Relaxed point defects in K2Si4O9 (P63/m)

Each is one defect in a periodic cell, named by the atoms that it adds and removes. Nearby atoms may have rearranged, and its site needn't be the most stable one. Unless it was free, the lattice is the bulk crystal's, which may come from another functional.

One Si vacancy (K12O54Si23), relaxed in r2SCAN:
89
Lattice="9.9232 5.7292 0 -19.8465 0 0 3.3077 5.7292 9.533" pbc="T T T"
K -13.362 3.8 0.538
K -6.636 3.768 0.537
K 0.008 3.893 0.571
O 1.88 5.933 0.949
O 8.536 5.936 0.949
O -12.5 1.24 0.997
O -5.719 1.219 0.976
O -2.762 4.449 1.02
O 3.963 4.43 1.002
O -9.352 4.49 0.974
O -4.902 5.89 0.958
O -8.505 2.433 2.246
O 1.823 3.38 2.233
O -1.849 2.425 2.333
O -11.091 2.955 2.273
Si -9.602 3.658 2.335
Si 3.35 3.698 2.329
O -0.317 6.196 2.273
Si 1.319 6.511 2.319
Si 7.982 6.517 2.336
Si -1.692 7.103 2.325
O -15.54 2.3 2.371
O -4.429 2.91 2.408
Si -2.971 3.662 2.387
O 6.365 6.157 2.354
Si -5.479 6.413 2.372
Si 4.976 7.065 2.368
O -6.993 5.68 2.568
O -8.39 6.507 2.566
O 3.885 4.436 3.689
O -11.265 5.866 3.651
O -4.732 5.873 3.678
O 1.828 6 3.745
O -2.437 6.964 3.729
O -9.329 4.301 3.77
O -2.663 4.411 3.76
O -8.812 6.827 3.799
O 4.187 6.933 3.754
K 0.098 3.736 4.057
K -13.339 3.817 4.132
K -6.618 3.733 4.276
Si 3.302 5.721 4.711
Si -3.321 5.762 4.721
Si -9.909 5.612 4.765
K -6.619 7.626 5.168
K -0.014 7.604 5.283
K 6.594 7.664 5.296
O -10.848 4.513 5.739
O 2.45 4.504 5.698
O -4.191 4.568 5.745
O -10.49 7.025 5.666
O -3.966 7.108 5.707
O -8.495 5.468 5.813
O 4.756 5.57 5.769
O -1.904 5.656 5.778
O 2.697 7.02 5.83
Si 1.596 4.319 7.013
O -8.811 8.483 7.042
O 8.461 9.042 7.028
Si -11.602 4.381 7.14
Si -4.942 4.395 7.141
Si -14.567 4.964 7.144
Si -1.352 4.959 7.094
O 0.281 5.279 7.055
Si -10.298 7.786 7.061
Si -3.659 7.813 7.106
O -2.186 8.54 7.128
O 4.475 8.535 7.129
Si -7.951 4.938 7.21
O -12.955 5.319 7.179
O -6.328 5.286 7.201
Si 3.009 7.804 7.178
O -4.766 9.056 7.177
O 1.886 9.018 7.272
O -10.6 7.046 8.443
O -7.559 10.154 8.426
O -15.132 5.564 8.533
O -8.499 5.62 8.542
O -1.798 5.559 8.503
O -3.885 7.014 8.459
O -0.853 10.25 8.496
O 5.811 10.239 8.494
O 2.815 7.041 8.592
K -6.588 7.55 8.951
K -0.045 7.662 8.97
K 6.57 7.693 9.115
Si -6.753 11.258 9.354
Si -10 5.75 9.526
Si 6.654 11.439 9.518
